Relaxed structures from a DFT study of an adatom of F on free-standing monolayer 1T-SnS2

They can include metastable forms and reference structures, such as a clean host or a free molecule. Learned potentials proposed many of the starting structures, and made any amorphous part.

A slab (FS72Sn36, charge +1), relaxed in HSE06:
109
Lattice="21.9573 0 0 -10.9787 19.0156 0 0 0 19" pbc="T T F"
S 1.892 1.091 7.267
S 5.506 1.059 7.306
S 9.149 1.058 7.31
S 12.792 1.06 7.306
S 16.406 1.093 7.266
S -0.002 4.216 7.325
S 3.671 4.238 7.306
S 7.323 4.227 7.308
S 10.975 4.228 7.308
S 14.628 4.238 7.307
S 18.301 4.216 7.326
S -1.829 7.39 7.32
S 1.83 7.393 7.316
S 5.491 7.393 7.309
S 9.15 7.389 7.307
S 12.808 7.393 7.309
S 16.47 7.393 7.317
S 7.315 10.547 7.303
S 10.986 10.547 7.303
S -3.658 10.564 7.317
S 0.001 10.564 7.317
S 3.661 10.565 7.315
S 14.639 10.565 7.315
S -5.491 13.735 7.319
S -1.829 13.733 7.317
S 1.834 13.736 7.319
S 5.497 13.741 7.323
S 9.15 13.66 7.261
S 12.803 13.739 7.322
S -7.327 16.905 7.324
S -3.66 16.903 7.316
S 0.003 16.903 7.316
S 3.67 16.906 7.325
S 20.127 1.011 7.388
S 7.36 16.927 7.387
S 10.942 16.925 7.384
Sn 0.149 0.085 8.715
Sn 18.147 0.088 8.715
Sn 9.151 15.672 8.709
Sn 3.711 0.004 8.761
Sn 7.333 0 8.765
Sn 10.965 0.001 8.765
Sn 14.586 0.005 8.762
Sn -1.828 3.187 8.789
Sn 1.86 3.211 8.762
Sn 5.505 3.178 8.76
Sn 9.149 3.171 8.764
Sn 12.793 3.178 8.761
Sn 16.439 3.212 8.763
Sn -3.66 6.35 8.771
Sn 0.002 6.35 8.77
Sn 3.668 6.35 8.764
Sn 7.322 6.337 8.763
Sn 10.977 6.337 8.764
Sn 14.632 6.35 8.765
Sn -5.485 9.509 8.766
Sn -1.829 9.512 8.769
Sn 1.828 9.51 8.765
Sn 5.484 9.495 8.762
Sn 9.15 9.49 8.758
Sn 12.816 9.495 8.763
Sn 7.299 12.63 8.758
Sn 11.002 12.629 8.758
Sn -7.308 12.67 8.768
Sn -3.655 12.675 8.769
Sn -0.002 12.675 8.769
Sn 3.652 12.671 8.768
Sn -9.131 15.836 8.785
Sn -5.478 15.841 8.769
Sn -1.829 15.843 8.766
Sn 1.82 15.841 8.77
Sn 5.475 15.837 8.787
S 9.151 17.959 10.15
S 0.024 2.113 10.217
S 3.664 2.115 10.205
S 7.321 2.113 10.215
S 10.978 2.113 10.215
S 14.634 2.115 10.205
S 18.274 2.114 10.217
S -1.829 5.284 10.229
S 1.835 5.291 10.221
S 5.491 5.283 10.214
S 9.149 5.282 10.214
S 12.808 5.283 10.215
S 16.464 5.292 10.223
S -3.658 8.453 10.221
S 0.001 8.453 10.221
S 3.659 8.453 10.218
S 7.32 8.451 10.212
S 10.98 8.451 10.213
S 14.641 8.453 10.219
S -5.487 11.62 10.22
S -1.828 11.621 10.221
S 1.83 11.621 10.22
S 5.485 11.612 10.218
S 9.15 11.616 10.201
S 12.815 11.612 10.219
S -7.317 14.789 10.226
S -3.658 14.788 10.221
S 0 14.788 10.221
S 3.66 14.789 10.227
S 7.334 14.769 10.212
S 10.968 14.769 10.212
S -9.136 17.977 10.215
S -5.479 17.957 10.221
S -1.829 17.957 10.219
S 1.82 17.958 10.221
S 5.478 17.98 10.216
F 9.167 17.961 11.739

A slab (FS72Sn36, charge +1), relaxed in HSE06:
109
Lattice="21.9573 0 0 -10.9787 19.0156 0 0 0 19" pbc="T T F"
F 20.129 2.033 7.655
S 20.135 0.406 7.819
S 1.818 1.054 8.227
S 16.484 1.052 8.21
S 7.302 16.78 8.24
S 10.996 16.785 8.247
S 5.487 1.061 8.279
S 9.147 1.059 8.291
S 12.809 1.06 8.265
S 7.315 4.232 8.299
S 10.979 4.232 8.292
S -0.03 4.338 8.333
S 3.653 4.251 8.283
S 14.645 4.252 8.267
S 18.333 4.34 8.325
S 5.483 7.398 8.335
S 9.147 7.392 8.324
S 12.813 7.399 8.324
S 16.467 7.437 8.342
S 7.315 10.542 8.344
S 10.981 10.543 8.341
S 14.638 10.566 8.348
S -5.491 13.73 8.34
S -1.83 13.737 8.345
S 1.832 13.727 8.34
S 5.481 13.692 8.328
S 9.149 13.673 8.318
S 12.816 13.694 8.328
S -7.325 16.883 8.298
S -3.661 16.902 8.31
S 0 16.9 8.306
S 3.666 16.879 8.289
S -1.828 7.442 8.394
S 1.834 7.436 8.352
S -3.658 10.582 8.369
S 0.001 10.58 8.372
S 3.66 10.563 8.355
Sn 7.266 18.905 9.623
Sn 11.034 18.908 9.636
Sn 7.321 0.002 9.746
Sn 10.977 0.002 9.739
Sn 1.831 3.183 9.686
Sn 5.487 3.169 9.736
Sn 9.149 3.167 9.744
Sn 12.811 3.169 9.721
Sn 16.467 3.183 9.668
Sn 9.149 15.773 9.737
Sn -7.308 19.008 9.711
Sn 3.649 19.008 9.694
Sn 3.665 6.347 9.785
Sn 7.321 6.331 9.771
Sn 10.978 6.331 9.763
Sn 14.633 6.347 9.77
Sn -3.697 6.437 9.822
Sn 0.038 6.437 9.828
Sn -5.504 9.543 9.813
Sn 1.844 9.543 9.821
Sn 5.492 9.498 9.805
Sn 9.149 9.489 9.794
Sn 12.807 9.499 9.797
Sn -1.83 9.558 9.834
Sn 7.316 12.643 9.793
Sn 10.983 12.644 9.792
Sn -3.661 12.699 9.804
Sn 0.001 12.699 9.806
Sn 3.659 12.671 9.801
Sn 14.639 12.671 9.798
Sn -5.485 15.849 9.768
Sn 1.825 15.849 9.762
Sn 5.471 15.796 9.756
Sn 12.826 15.797 9.76
Sn -1.83 15.857 9.773
Sn -1.83 3.478 9.873
S -0.096 2.059 11.002
S 18.391 2.057 10.991
S 14.684 2.104 11.139
S 9.146 17.958 11.075
S 3.615 2.104 11.156
S 7.308 2.11 11.191
S 10.996 2.11 11.183
S 1.822 5.254 11.217
S 5.481 5.258 11.212
S 9.152 5.262 11.21
S 12.821 5.257 11.199
S 16.474 5.252 11.204
S 7.321 8.428 11.242
S 10.981 8.427 11.237
S 14.638 8.44 11.246
S 9.15 11.604 11.245
S -7.319 14.8 11.233
S -3.662 14.816 11.237
S 0.004 14.818 11.235
S 3.659 14.803 11.231
S 7.319 14.783 11.215
S 10.978 14.782 11.216
S -9.163 17.964 11.164
S -5.504 17.975 11.194
S -1.827 17.976 11.205
S 1.848 17.977 11.184
S 5.503 17.967 11.152
S -1.832 5.414 11.345
S 3.661 8.442 11.257
S -3.677 8.499 11.287
S 0.014 8.5 11.291
S -5.495 11.644 11.263
S 1.835 11.646 11.267
S 5.49 11.613 11.254
S 12.809 11.611 11.25
S -1.831 11.658 11.273

A slab (FS72Sn36, net moment 1 μB), relaxed in HSE06:
109
Lattice="21.9573 0 0 -10.9787 19.0156 0 0 0 19" pbc="T T F"
S 9.168 1.066 7.733
S 7.344 4.239 7.744
S 5.507 7.406 7.731
S -0.028 10.545 7.749
S 3.648 10.556 7.725
S -1.859 13.718 7.749
S 1.81 13.722 7.732
S -0.012 16.896 7.727
S 5.511 1.064 7.766
S 12.832 1.066 7.773
S 3.676 4.24 7.767
S 11.012 4.237 7.771
S -1.847 7.364 7.824
S 1.813 7.383 7.755
S 9.176 7.416 7.768
S 12.832 7.407 7.811
S 16.481 7.375 7.839
S -3.681 10.551 7.796
S 7.339 10.579 7.768
S 10.991 10.611 7.845
S 14.629 10.584 7.837
S -5.523 13.733 7.821
S 5.481 13.737 7.784
S -3.677 16.894 7.755
S 3.658 16.895 7.787
S 16.53 1.037 7.94
S 1.853 1.07 7.902
S -0.03 4.195 7.881
S 14.686 4.212 7.85
S 18.337 4.163 7.947
S 9.164 13.798 7.934
S 12.774 13.798 7.941
S -7.36 16.892 7.878
S 7.319 16.904 7.998
S 20.18 0.935 8.233
S 10.9 17.01 8.23
Sn 7.357 0.003 9.193
Sn 5.53 3.192 9.213
Sn 9.172 3.18 9.199
Sn 12.818 3.174 9.25
Sn 10.993 6.346 9.232
Sn 3.682 6.369 9.193
Sn 7.34 6.353 9.197
Sn -1.837 9.501 9.236
Sn 1.822 9.503 9.185
Sn 5.483 9.507 9.183
Sn 9.158 9.514 9.245
Sn -3.668 12.674 9.235
Sn -0.016 12.667 9.185
Sn 3.636 12.659 9.185
Sn -1.837 15.841 9.185
Sn 1.802 15.835 9.187
Sn -0.003 19.01 9.187
Sn 3.756 0.016 9.283
Sn 1.892 3.243 9.284
Sn -3.654 6.329 9.317
Sn 0.009 6.34 9.261
Sn 14.645 6.336 9.281
Sn 12.81 9.514 9.278
Sn 16.466 9.506 9.271
Sn 7.285 12.643 9.252
Sn -7.325 12.686 9.313
Sn 5.435 15.815 9.293
Sn -5.483 15.852 9.258
Sn 3.613 19.002 9.258
Sn 16.473 3.157 9.379
Sn 10.971 12.687 9.372
Sn -1.804 3.167 9.473
Sn 9.071 15.789 9.532
Sn -9.138 15.869 9.468
Sn 7.23 18.976 9.535
Sn 0.228 0.131 9.579
S 7.359 2.124 10.646
S 5.519 5.311 10.646
S 3.665 8.465 10.638
S 1.811 11.608 10.635
S -0.02 14.779 10.635
S -1.816 17.956 10.639
S 10.975 2.106 10.656
S 14.593 2.098 10.742
S 3.749 2.164 10.702
S 9.157 5.287 10.657
S 12.8 5.284 10.704
S 1.896 5.361 10.698
S 10.976 8.444 10.702
S -3.653 8.467 10.722
S 0.012 8.467 10.676
S 7.312 8.452 10.653
S 14.64 8.453 10.724
S -5.473 11.619 10.721
S -1.826 11.623 10.668
S 5.439 11.571 10.658
S 9.114 11.589 10.737
S 3.585 14.746 10.671
S -3.641 14.792 10.675
S 1.761 17.939 10.661
S -5.387 17.975 10.697
S -1.808 5.336 10.798
S 16.46 5.3 10.774
S 12.819 11.605 10.769
S 7.167 14.632 10.802
S -7.262 14.781 10.794
S 5.278 17.904 10.806
S 18.269 2.122 10.912
S 0.168 2.313 10.876
S 10.973 14.759 10.907
S -8.891 18.002 10.874
S 8.337 17.489 11.275
F 10.253 18.594 11.253

A slab (FS72Sn36, net moment 1 μB), relaxed in HSE06:
109
Lattice="21.9573 0 0 -10.9787 19.0156 0 0 0 19" pbc="T T F"
S 14.64 10.563 7.35
S -5.487 13.733 7.349
S 1.837 1.067 7.371
S 5.494 1.059 7.355
S 9.154 1.056 7.356
S 12.817 1.051 7.374
S 16.462 1.06 7.376
S 20.179 1.071 7.401
S 0 4.23 7.389
S 3.659 4.23 7.369
S 7.321 4.226 7.358
S 10.984 4.222 7.359
S 14.646 4.221 7.372
S 18.303 4.225 7.383
S -1.826 7.395 7.37
S 1.831 7.396 7.373
S 5.489 7.396 7.367
S 9.149 7.394 7.359
S 12.811 7.391 7.355
S 16.473 7.393 7.361
S -3.656 10.563 7.356
S 0.003 10.563 7.367
S 3.66 10.564 7.375
S 7.315 10.564 7.371
S 10.978 10.559 7.355
S -1.826 13.732 7.358
S 1.833 13.731 7.374
S 5.486 13.733 7.394
S 9.143 13.722 7.373
S 12.809 13.736 7.355
S -7.321 16.901 7.355
S -3.656 16.903 7.351
S 0.005 16.9 7.364
S 3.663 16.898 7.387
S 7.331 16.85 7.403
S 10.963 16.911 7.408
Sn 0.037 0.024 8.84
Sn 3.67 0.001 8.806
Sn 7.321 -0.001 8.803
Sn 18.237 0.036 8.802
Sn 1.838 3.18 8.832
Sn 5.493 3.171 8.811
Sn 9.151 3.169 8.808
Sn 12.809 3.169 8.818
Sn 16.469 3.191 8.842
Sn -3.656 6.344 8.821
Sn 0.004 6.344 8.829
Sn 3.663 6.341 8.821
Sn 7.321 6.338 8.812
Sn 10.98 6.337 8.807
Sn 14.638 6.345 8.811
Sn -5.488 9.51 8.804
Sn -1.828 9.51 8.813
Sn 1.831 9.508 8.822
Sn 5.489 9.504 8.823
Sn 9.15 9.504 8.813
Sn 12.811 9.507 8.802
Sn -7.317 12.677 8.798
Sn -3.659 12.677 8.803
Sn -0.001 12.676 8.816
Sn 3.658 12.672 8.833
Sn 7.314 12.665 8.836
Sn 10.983 12.668 8.807
Sn -9.144 15.844 8.818
Sn -5.488 15.846 8.798
Sn -1.831 15.845 8.806
Sn 1.827 15.841 8.825
Sn 9.147 15.803 8.841
Sn -0.005 19.013 8.814
Sn 3.642 19.004 8.845
Sn -1.826 3.178 8.853
Sn 5.484 15.839 8.858
S 0.018 2.127 10.298
S 3.673 2.113 10.265
S 7.323 2.111 10.256
S 10.976 2.113 10.262
S 14.635 2.116 10.275
S 18.284 2.158 10.297
S -1.828 5.298 10.284
S 1.84 5.29 10.28
S 5.497 5.281 10.264
S 9.153 5.28 10.258
S 12.808 5.285 10.261
S 16.46 5.306 10.276
S 3.662 8.45 10.273
S 7.324 8.446 10.265
S 10.984 8.449 10.256
S -3.661 8.46 10.263
S 0 8.457 10.272
S 14.637 8.459 10.256
S -5.49 11.623 10.251
S -1.834 11.623 10.261
S 1.824 11.617 10.274
S 5.488 11.608 10.283
S 9.156 11.609 10.267
S 12.814 11.617 10.253
S -7.312 14.786 10.255
S -3.662 14.79 10.252
S -0.008 14.788 10.266
S 3.647 14.781 10.289
S 7.317 14.768 10.301
S 10.993 14.763 10.271
S 5.444 17.95 10.299
S -9.119 17.961 10.27
S -5.484 17.957 10.253
S -1.837 17.957 10.258
S 1.806 17.955 10.279
S 9.174 17.945 10.381
F 10.158 17.375 11.651

A slab (FS72Sn36, charge -1), relaxed in r2SCAN+rVV10:
109
Lattice="21.931 0 0 -10.9655 18.9928 0 0 0 19" pbc="T T F"
S 5.505 1.074 6.828
S 9.148 1.057 6.816
S 12.789 1.057 6.821
S 16.429 1.074 6.837
S 3.675 4.238 6.846
S 7.317 4.228 6.827
S 10.968 4.222 6.819
S 14.619 4.226 6.833
S 5.483 7.394 6.833
S 9.138 7.385 6.818
S 12.798 7.384 6.818
S 16.453 7.392 6.834
S -3.645 10.55 6.835
S 0.002 10.55 6.847
S 7.303 10.543 6.819
S 10.967 10.541 6.812
S 14.632 10.542 6.815
S 3.65 10.551 6.839
S -5.477 13.722 6.814
S -1.821 13.714 6.829
S 1.827 13.714 6.834
S 5.481 13.723 6.822
S 9.136 13.692 6.816
S 12.796 13.691 6.812
S -3.657 16.881 6.814
S 0.003 16.879 6.821
S 3.662 16.882 6.823
S 0.001 4.185 6.893
S 18.258 4.237 6.85
S -1.818 7.382 6.851
S 1.821 7.384 6.85
S -7.344 16.909 6.856
S 7.345 16.908 6.864
S 1.796 1.045 6.996
S 20.139 1.042 7.002
S 10.965 16.918 6.973
Sn 7.304 0.009 8.275
Sn 10.967 0.002 8.282
Sn 14.63 0.009 8.284
Sn 3.618 0.061 8.281
Sn 18.316 0.061 8.289
Sn 1.862 3.104 8.303
Sn 20.073 3.104 8.304
Sn 5.49 3.17 8.305
Sn 9.14 3.167 8.285
Sn 12.794 3.167 8.289
Sn 16.445 3.17 8.314
Sn 0.002 6.301 8.323
Sn 3.66 6.322 8.304
Sn 7.313 6.333 8.292
Sn 10.968 6.332 8.284
Sn 14.622 6.333 8.294
Sn 18.275 6.322 8.306
Sn -5.482 9.498 8.292
Sn -1.824 9.489 8.311
Sn 1.828 9.489 8.313
Sn 5.486 9.497 8.296
Sn 9.139 9.497 8.28
Sn 12.796 9.497 8.278
Sn -3.661 12.669 8.289
Sn 0.002 12.663 8.306
Sn 3.664 12.669 8.296
Sn 7.323 12.666 8.275
Sn 10.967 12.657 8.281
Sn 14.612 12.667 8.268
Sn -5.509 15.845 8.279
Sn -1.834 15.832 8.284
Sn 1.838 15.832 8.289
Sn 5.512 15.844 8.29
Sn 9.21 15.832 8.273
Sn 12.724 15.832 8.267
S 10.968 8.439 9.746
S -5.489 11.614 9.747
S 9.141 11.59 9.748
S 12.796 11.592 9.744
S -7.33 14.769 9.727
S -3.665 14.782 9.746
S 7.334 14.767 9.735
S -1.829 17.942 9.744
S 1.829 17.942 9.749
S -5.485 17.956 9.734
S 5.488 17.956 9.744
S 3.71 2.135 9.82
S 7.333 2.116 9.757
S 10.966 2.112 9.751
S 14.6 2.117 9.765
S 18.227 2.136 9.826
S -1.842 5.261 9.769
S 1.848 5.262 9.768
S 5.505 5.287 9.77
S 9.147 5.28 9.752
S 12.787 5.28 9.754
S 16.429 5.29 9.774
S -3.66 8.444 9.768
S 0.002 8.436 9.78
S 3.663 8.442 9.769
S 7.319 8.443 9.756
S 14.616 8.445 9.754
S -1.832 11.613 9.765
S 1.834 11.612 9.768
S 5.493 11.611 9.753
S 10.969 14.716 9.796
S 0 14.782 9.755
S 3.667 14.781 9.754
S -8.89 17.791 10.037
S 8.892 17.788 10.044
S 0.004 2.396 10.065
Sn -10.966 18.99 10.257
F 10.969 18.977 12.188

A slab (FS72Sn36, charge -1), relaxed in HSE06:
109
Lattice="21.9573 0 0 -10.9787 19.0156 0 0 0 19" pbc="T T F"
S 5.524 1.075 6.82
S 9.16 1.058 6.823
S 12.798 1.058 6.824
S 16.434 1.074 6.822
S 3.692 4.247 6.824
S 7.332 4.234 6.83
S 10.979 4.228 6.83
S 14.625 4.233 6.83
S 18.265 4.247 6.824
S -1.826 7.392 6.825
S 1.827 7.392 6.827
S 5.496 7.403 6.829
S 9.15 7.393 6.831
S 12.807 7.393 6.83
S 16.462 7.402 6.827
S 10.978 10.547 6.828
S -3.657 10.564 6.827
S 0.001 10.564 6.83
S 3.658 10.564 6.83
S 7.315 10.553 6.826
S 14.642 10.552 6.823
S -5.489 13.736 6.818
S -1.828 13.731 6.826
S 1.829 13.731 6.828
S 5.49 13.736 6.822
S 9.147 13.693 6.82
S 12.81 13.693 6.817
S -3.663 16.9 6.817
S 0.001 16.9 6.824
S 3.664 16.9 6.82
S 1.831 1.058 6.947
S 20.127 1.057 6.948
S 0 4.186 6.861
S -7.353 16.922 6.854
S 7.353 16.922 6.857
S 10.978 16.901 6.944
Sn 3.627 0.065 8.248
Sn 9.223 15.842 8.248
Sn 12.735 15.842 8.246
Sn 7.313 0.007 8.263
Sn 10.979 0 8.272
Sn 14.645 0.007 8.266
Sn 18.331 0.065 8.25
Sn 1.87 3.107 8.253
Sn 20.088 3.107 8.252
Sn 5.499 3.174 8.282
Sn 9.151 3.169 8.28
Sn 12.807 3.169 8.28
Sn 16.459 3.174 8.282
Sn 0 6.304 8.274
Sn 3.664 6.328 8.271
Sn 7.321 6.34 8.283
Sn 10.979 6.338 8.285
Sn 14.637 6.34 8.282
Sn 18.294 6.328 8.27
Sn -5.49 9.507 8.275
Sn -1.828 9.498 8.276
Sn 1.828 9.498 8.277
Sn 5.491 9.507 8.278
Sn 9.148 9.505 8.281
Sn 12.81 9.505 8.279
Sn -3.667 12.682 8.271
Sn 0 12.677 8.281
Sn 3.667 12.682 8.274
Sn 7.33 12.678 8.266
Sn 10.979 12.666 8.278
Sn 14.628 12.678 8.262
Sn -1.839 15.849 8.269
Sn 1.839 15.849 8.271
Sn -5.518 15.862 8.265
Sn 5.519 15.862 8.269
S 7.337 2.118 9.729
S 10.979 2.112 9.729
S 14.621 2.118 9.731
S -1.843 5.259 9.706
S 1.844 5.26 9.707
S 5.505 5.292 9.733
S 9.154 5.284 9.732
S 12.804 5.284 9.732
S 16.453 5.293 9.733
S -3.66 8.448 9.723
S 0 8.438 9.723
S 3.66 8.447 9.725
S 10.979 8.446 9.732
S 7.32 8.451 9.732
S 14.638 8.451 9.73
S -5.493 11.623 9.718
S -1.833 11.619 9.723
S 1.833 11.619 9.725
S 5.493 11.623 9.722
S 9.147 11.603 9.729
S 12.811 11.603 9.728
S -7.345 14.789 9.698
S -3.672 14.797 9.715
S 0 14.793 9.721
S 3.672 14.797 9.719
S 7.345 14.789 9.702
S -5.501 17.98 9.699
S -1.833 17.96 9.717
S 1.833 17.96 9.719
S 5.502 17.981 9.702
S 3.711 2.14 9.771
S 18.247 2.141 9.772
S 10.98 14.731 9.767
S 0.001 2.386 9.998
S -8.913 17.821 9.992
S 8.914 17.821 9.994
Sn 0.001 0 10.255
F 0.002 -0.001 12.183

A slab (FS72Sn36, charge -2, net moment 1 μB), relaxed in r2SCAN+rVV10:
109
Lattice="21.931 0 0 -10.9655 18.9928 0 0 0 19" pbc="T T F"
S 9.151 1.061 6.841
S 12.779 1.06 6.839
S 16.438 1.073 6.848
S 10.965 4.214 6.847
S 14.614 4.227 6.849
S 18.254 4.222 6.85
S -1.813 7.39 6.844
S 1.818 7.389 6.849
S 16.435 7.399 6.848
S -3.662 16.869 6.843
S 0 16.877 6.844
S 3.663 16.867 6.844
S 5.492 1.075 6.855
S 0.003 4.178 6.887
S 3.679 4.221 6.858
S 7.317 4.227 6.857
S 5.497 7.398 6.858
S 9.129 7.395 6.862
S 12.8 7.395 6.857
S 0.002 10.54 6.853
S 7.31 10.536 6.867
S 10.965 10.546 6.875
S 14.62 10.537 6.859
S -3.654 10.554 6.853
S 3.656 10.553 6.861
S -5.478 13.726 6.852
S -1.838 13.721 6.85
S 1.84 13.72 6.853
S 5.479 13.724 6.858
S 9.151 13.694 6.876
S 12.78 13.695 6.873
S -7.349 16.902 6.894
S 7.35 16.899 6.893
S 1.782 1.026 7.038
S 20.15 1.028 7.029
S 10.966 16.935 7.046
Sn 7.303 0.004 8.305
Sn 14.629 0.005 8.302
Sn 3.618 0.054 8.319
Sn 18.314 0.054 8.312
Sn 1.858 3.104 8.316
Sn 20.075 3.104 8.31
Sn 5.488 3.167 8.331
Sn 9.139 3.164 8.315
Sn 12.793 3.164 8.31
Sn 16.445 3.167 8.322
Sn 0.001 6.3 8.312
Sn 3.657 6.321 8.315
Sn 7.311 6.331 8.327
Sn 10.966 6.33 8.325
Sn 14.621 6.331 8.318
Sn 18.275 6.322 8.305
Sn -5.481 9.497 8.321
Sn -1.825 9.489 8.316
Sn 1.826 9.489 8.322
Sn 5.483 9.497 8.331
Sn 9.138 9.496 8.338
Sn 12.794 9.496 8.333
Sn -3.661 12.667 8.318
Sn 0 12.662 8.325
Sn 3.662 12.667 8.324
Sn 7.32 12.665 8.329
Sn 14.612 12.665 8.323
Sn -5.509 15.842 8.317
Sn -1.835 15.829 8.312
Sn 1.835 15.829 8.313
Sn 5.51 15.842 8.319
Sn 9.206 15.833 8.329
Sn 12.727 15.834 8.328
Sn 0 18.991 8.307
Sn 10.966 12.657 8.353
S 3.704 2.137 9.843
S 7.329 2.122 9.787
S 10.968 2.109 9.777
S 14.605 2.123 9.781
S 18.228 2.138 9.835
S -1.833 5.257 9.766
S 1.832 5.257 9.772
S 5.503 5.279 9.795
S 9.135 5.268 9.79
S 12.8 5.268 9.785
S 16.429 5.28 9.785
S -3.653 8.449 9.781
S -0.001 8.427 9.78
S 3.653 8.449 9.79
S 7.311 8.437 9.799
S 10.968 8.442 9.801
S 14.623 8.437 9.791
S -5.471 11.601 9.788
S -1.842 11.598 9.786
S 1.84 11.598 9.79
S 5.472 11.602 9.796
S 9.142 11.585 9.812
S 12.792 11.585 9.808
S -7.324 14.778 9.781
S -3.663 14.779 9.779
S 0 14.791 9.783
S 3.663 14.781 9.783
S 7.326 14.779 9.784
S -1.818 17.933 9.775
S 1.819 17.934 9.774
S -5.491 17.952 9.772
S 5.493 17.954 9.769
S 10.967 14.723 9.86
S -0.001 2.415 10.074
S -8.871 17.789 10.083
S 8.871 17.791 10.078
Sn 0 0.001 10.219
F 21.926 0.003 12.161

A slab (FS72Sn36, net moment 1 μB), relaxed in r2SCAN+rVV10:
109
Lattice="21.931 0 0 -10.9655 18.9928 0 0 0 19" pbc="T T F"
S -5.481 13.685 7.542
S -7.289 16.839 7.52
S 10.96 16.786 7.514
S 1.85 1.047 7.615
S 5.514 1.085 7.631
S 9.151 1.081 7.65
S -3.66 10.542 7.591
S 14.605 10.516 7.616
S 0.015 10.568 7.622
S -1.81 13.724 7.561
S 1.852 13.733 7.611
S 5.496 13.719 7.64
S 9.125 13.682 7.616
S 12.788 13.656 7.567
S -3.629 16.891 7.554
S 0.028 16.907 7.603
S 3.672 16.909 7.632
S 7.325 16.9 7.634
S 12.808 1.071 7.662
S 16.463 1.083 7.679
S 20.139 1.057 7.674
S 10.947 4.224 7.703
S 14.626 4.224 7.701
S 18.262 4.253 7.722
S -1.82 7.379 7.701
S 9.106 7.357 7.729
S 12.776 7.364 7.686
S 16.448 7.366 7.681
S 7.3 10.525 7.684
S 10.947 10.511 7.652
S 3.668 10.553 7.682
S 7.271 4.228 7.76
S 1.837 7.387 7.817
S 5.459 7.356 7.782
S 0.14 4.246 7.948
S 3.563 4.232 7.957
Sn 10.98 18.851 8.948
Sn 14.623 12.639 9.044
Sn -3.65 12.669 9.023
Sn -5.452 15.787 8.993
Sn -1.813 15.829 9.031
Sn 12.81 15.767 9.005
Sn -7.248 18.891 9.021
Sn 10.979 0.002 9.103
Sn 14.637 0.007 9.125
Sn 18.298 0.009 9.129
Sn 12.785 9.483 9.125
Sn 16.436 9.505 9.099
Sn -1.845 9.556 9.088
Sn 10.962 12.635 9.08
Sn 0.003 12.688 9.057
Sn 3.663 12.686 9.106
Sn 7.313 12.662 9.117
Sn 1.841 15.841 9.078
Sn 5.495 15.839 9.099
Sn 9.137 15.799 9.069
Sn -3.638 18.971 9.069
Sn 5.491 3.125 9.25
Sn 9.136 3.156 9.17
Sn 12.789 3.166 9.157
Sn 16.437 3.168 9.185
Sn 20.028 3.229 9.196
Sn 7.305 6.32 9.246
Sn 10.958 6.325 9.177
Sn 14.612 6.332 9.162
Sn -3.673 6.372 9.199
Sn 5.485 9.526 9.182
Sn 9.131 9.484 9.162
Sn 1.818 9.553 9.163
Sn 1.849 2.927 9.271
Sn -0.067 6.44 9.272
Sn 3.688 6.394 9.322
F 0.241 1.614 10.14
S -5.482 11.637 10.519
S 12.801 11.614 10.547
S -1.851 11.67 10.523
S -7.294 14.756 10.475
S -3.65 14.763 10.483
S -0.002 14.789 10.522
S 10.982 14.757 10.509
S -5.451 17.839 10.497
S -9.137 17.874 10.45
S -1.824 17.915 10.534
S 9.216 17.93 10.529
S 3.736 1.838 10.628
S 7.334 2.047 10.629
S 10.963 2.087 10.611
S 14.613 2.101 10.622
S 12.787 5.277 10.633
S 16.43 5.288 10.644
S 10.969 8.445 10.622
S -3.675 8.513 10.589
S 14.613 8.458 10.595
S -0.075 8.622 10.638
S 9.145 11.617 10.586
S 1.82 11.677 10.577
S 5.492 11.655 10.605
S 3.66 14.792 10.562
S 7.337 14.782 10.566
S 1.835 17.932 10.569
S 5.506 17.933 10.581
S 18.212 2.052 10.671
S 5.488 5.247 10.748
S 9.145 5.255 10.666
S -1.885 5.397 10.728
S 7.305 8.458 10.661
S 3.671 8.561 10.696
S 1.739 5.891 11.045
S 1.382 3.96 11.486
